Relaxed structures: P4/mmm TiAl(110) on C2/c ZrMo2O8(001)

6 cells of TiAl(110) on 2 of ZrMo2O8(001), with [001] along [010]; the film is strained by −3.3% and −3.6% in the plane and +3.6% along its normal. The learned potential PET-MAD placed the film on the substrate, for up to three pairs of terminations. DFT then relaxed up to 6 Å on each side of the interface, with the rest of the substrate held and the rest of the film rigid, and the same atoms of each slab alone.

The interface (36 Al, 24 Mo, 96 O, 36 Ti and 12 Zr atoms), relaxed in r2SCAN+rVV10:
204
Lattice="-4.4336 6.481 0 -9.4739 -6.481 0 0 0 43.2" pbc="T T F"
O -9.433 0.001 6.736
O -2.479 0.001 6.736
O -9.348 -5.004 6.904
O -6.828 1.477 6.904
O -7.903 -2.4 7.522
O -5.383 4.081 7.522
O -10.571 -2.638 7.688
O -12.391 -0.728 7.707
O -5.437 -0.728 7.707
O -8.051 3.843 7.688
Mo -9.189 -3.576 8.003
Zr -7.484 -0.339 7.972
Zr -0.531 -0.339 7.972
Mo -10.7 -0.066 7.982
Mo -3.746 -0.066 7.982
Mo -6.668 2.905 8.003
O -11.105 1.538 8.36
O -4.151 1.538 8.36
O -9.823 -5.156 9.222
O -9.337 -0.54 9.175
O -2.384 -0.54 9.175
O -7.303 1.325 9.222
O -9.028 -3.113 9.955
O -7.055 -1.191 9.994
O -6.508 3.368 9.955
O -4.535 5.29 9.994
O -5.496 -3.438 10.591
O -2.976 3.043 10.591
O -11.223 -1.02 10.781
O -4.269 -1.019 10.781
Mo -9.787 -4.66 11.112
Mo -5.784 -1.879 11.149
Zr -9.119 -1.351 11.144
Zr -2.165 -1.351 11.144
Mo -7.267 1.822 11.112
Mo -3.264 4.602 11.149
O -8.637 0.741 11.409
O -1.683 0.741 11.409
O -8.481 -5.537 11.71
O -5.961 0.944 11.71
O -9.962 -3.148 12.199
O -7.441 3.333 12.199
O -7.47 -1.929 12.312
O -4.949 4.552 12.312
O -12.239 -2.04 13.087
O -5.286 -2.04 13.087
O -9.747 -0.821 13.2
O -2.794 -0.821 13.2
O -11.22 1.522 13.75
O -4.266 1.522 13.75
O -8.529 1.754 14.021
O -1.575 1.754 14.021
Mo -6.989 -2.117 14.228
Mo -4.469 4.364 14.228
Zr -10.587 -2.677 14.277
Mo -9.892 0.654 14.326
Mo -2.939 0.654 14.326
Zr -8.066 3.804 14.277
O -8.508 -2.989 14.532
O -5.988 3.492 14.532
O -7.318 -0.565 14.804
O -4.797 5.916 14.804
O -5.667 -2.787 15.353
O -3.147 3.694 15.353
O -10.582 -0.906 15.466
O -3.628 -0.906 15.466
O -9.893 1.17 16.241
O -2.94 1.17 16.241
O -10.375 -3.43 16.354
O -7.855 3.051 16.354
O -8.724 -5.652 16.904
O -6.204 0.829 16.904
O -7.533 -3.228 17.175
O -5.013 3.253 17.175
Zr -5.455 -3.54 17.431
Mo -10.583 -0.39 17.382
Mo -3.629 -0.39 17.382
Zr -2.935 2.941 17.431
Mo -9.052 -4.1 17.48
Mo -6.532 2.381 17.48
O -11.946 -1.49 17.686
O -4.992 -1.49 17.686
O -9.256 -1.258 17.958
O -2.302 -1.258 17.958
O -10.728 1.085 18.507
O -3.774 1.085 18.507
O -10.756 -4.177 18.62
O -8.236 2.304 18.62
O -8.572 -4.288 19.396
O -6.052 2.193 19.396
O -6.08 -3.069 19.509
O -3.56 3.412 19.509
O -5.025 5.76 20.101
O -7.808 -0.842 20.171
O -11.812 -0.524 20.314
O -5.159 -0.391 20.352
Mo -10.263 -4.406 20.518
Mo -7.718 2.35 20.518
Zr -11.299 1.566 20.596
Zr -4.371 1.595 20.606
Mo -3.706 4.857 20.641
Mo -6.412 -1.639 20.652
O -2.317 1.204 20.758
O -9.21 1.505 20.982
O -7.928 3.945 21.011
O -10.554 -2.881 21.178
O -8.831 -5.092 21.552
O -7.194 -3.118 21.805
O -6.574 1.585 21.806
O -4.516 3.33 21.808
O -13.033 -1.11 22.527
O -6.147 -1.166 22.59
O -11.001 0.742 22.604
O -4.134 0.826 22.609
O -1.176 1.34 23.212
Zr -12.81 0.665 23.401
Zr -5.989 0.597 23.464
Mo -7.239 -2.406 23.777
O -1.905 -1.233 23.76
O -8.611 -0.924 23.847
Mo -4.61 4.191 23.768
Mo -2.739 0.379 23.983
O -5.764 -3.791 24.095
Mo -9.558 0.796 24.072
O -2.681 3.732 24.475
Ti -10.707 -3.956 24.617
O -7.662 1.229 24.71
O -8.719 -4.106 24.76
O -11.35 -0.042 24.996
O -4.536 0.696 25
O -5.938 3.011 24.975
O -4.166 5.803 25.048
O -6.089 -1.242 25.068
Ti -4.066 2.568 25.567
Ti -5.881 4.961 25.809
Ti -5.667 -3.184 25.914
Al -12.084 -1.588 25.891
Ti -7.819 -0.496 25.888
Al -7.226 2.38 26.116
Al -8.355 -3.052 26.338
Al -4.924 -0.496 26.336
Ti -8.937 -5.692 26.377
Al -10.407 0.521 26.473
Al -2.062 1.05 26.545
Ti -3.895 -2.306 28.134
Ti -3.071 3.131 28.16
Ti -7.14 -4.446 28.338
Al -6.653 -1.765 28.307
Ti -9.386 -1.289 28.252
Ti -6.202 0.897 28.341
Al -8.834 1.471 28.29
Al -5.703 3.557 28.317
Al -9.886 -4.004 28.364
Al -12.063 -0.673 28.414
Ti -0.877 -0.232 28.482
Al -3.556 0.399 28.521
Al -8.244 -2.856 30.339
Al -10.457 0.377 30.344
Al -7.322 2.529 30.32
Ti -8.727 -5.552 30.433
Ti -5.541 -3.398 30.367
Ti -10.938 -2.34 30.36
Ti -2.417 -1.288 30.426
Al -5.102 -0.714 30.361
Ti -7.785 -0.164 30.381
Al -1.961 1.462 30.398
Ti -4.645 2.029 30.422
Al -4.131 4.677 30.387
Ti -7.143 -4.487 32.418
Al -9.83 -3.947 32.427
Ti -3.985 -2.327 32.418
Al -6.672 -1.786 32.427
Ti -9.36 -1.247 32.418
Al -12.047 -0.706 32.427
Ti -0.827 -0.166 32.418
Al -3.514 0.374 32.427
Ti -6.202 0.914 32.418
Al -8.889 1.454 32.427
Ti -3.044 3.074 32.418
Al -5.731 3.615 32.427
Ti -8.723 -5.567 34.465
Ti -5.565 -3.406 34.465
Al -8.252 -2.866 34.497
Ti -10.94 -2.326 34.465
Ti -2.407 -1.246 34.465
Al -5.094 -0.706 34.497
Ti -7.782 -0.166 34.465
Al -10.469 0.375 34.497
Al -1.936 1.455 34.497
Ti -4.624 1.994 34.465
Al -7.311 2.535 34.497
Al -4.153 4.695 34.497
Ti -7.149 -4.488 36.505
Al -9.835 -3.948 36.511
Ti -3.991 -2.328 36.505
Al -6.677 -1.788 36.511
Ti -9.366 -1.248 36.505
Al -12.052 -0.708 36.511
Ti -0.833 -0.168 36.505
Al -3.519 0.373 36.511
Ti -6.208 0.913 36.505
Al -8.894 1.453 36.511
Ti -3.05 3.073 36.505
Al -5.736 3.613 36.511

The strained slab of P4/mmm TiAl(110) alone (36 Al and 36 Ti atoms), relaxed in r2SCAN+rVV10:
72
Lattice="-4.4336 6.481 0 -9.4739 -6.481 0 0 0 24" pbc="T T F"
Ti -8.712 -5.561 6.91
Ti -5.553 -3.4 6.91
Al -8.24 -2.86 6.913
Ti -10.927 -2.319 6.91
Ti -2.395 -1.239 6.911
Al -5.082 -0.7 6.913
Ti -7.77 -0.159 6.91
Al -10.457 0.381 6.913
Al -1.925 1.461 6.913
Ti -4.612 2 6.911
Al -7.299 2.541 6.913
Al -4.141 4.701 6.913
Ti -7.131 -4.479 8.947
Al -9.819 -3.939 8.896
Ti -3.972 -2.319 8.947
Al -6.66 -1.779 8.896
Ti -9.347 -1.239 8.947
Al -12.035 -0.699 8.896
Ti -0.815 -0.159 8.947
Al -3.503 0.381 8.896
Ti -6.19 0.922 8.947
Al -8.878 1.461 8.896
Ti -3.032 3.082 8.948
Al -5.719 3.622 8.896
Ti -8.709 -5.559 10.993
Ti -5.551 -3.399 10.993
Al -8.238 -2.859 10.971
Ti -10.925 -2.318 10.993
Ti -2.393 -1.238 10.993
Al -5.08 -0.698 10.971
Ti -7.768 -0.158 10.993
Al -10.455 0.382 10.971
Al -1.922 1.462 10.971
Ti -4.609 2.002 10.993
Al -7.297 2.542 10.972
Al -4.139 4.703 10.972
Ti -7.129 -4.479 13.01
Al -9.816 -3.938 13.019
Ti -3.971 -2.318 13.01
Al -6.658 -1.778 13.019
Ti -9.346 -1.238 13.01
Al -12.033 -0.698 13.019
Ti -0.813 -0.158 13.01
Al -3.5 0.383 13.019
Ti -6.188 0.922 13.01
Al -8.875 1.463 13.019
Ti -3.03 3.083 13.01
Al -5.717 3.623 13.019
Ti -8.709 -5.558 15.057
Ti -5.551 -3.398 15.057
Al -8.238 -2.857 15.089
Ti -10.926 -2.318 15.057
Ti -2.393 -1.238 15.057
Al -5.08 -0.697 15.089
Ti -7.768 -0.157 15.057
Al -10.455 0.383 15.089
Al -1.922 1.463 15.089
Ti -4.61 2.003 15.057
Al -7.297 2.543 15.089
Al -4.139 4.704 15.089
Ti -7.135 -4.48 17.097
Al -9.822 -3.94 17.103
Ti -3.977 -2.32 17.097
Al -6.663 -1.779 17.103
Ti -9.352 -1.239 17.097
Al -12.038 -0.699 17.103
Ti -0.819 -0.159 17.097
Al -3.506 0.381 17.103
Ti -6.194 0.921 17.097
Al -8.88 1.461 17.103
Ti -3.036 3.081 17.097
Al -5.722 3.622 17.103
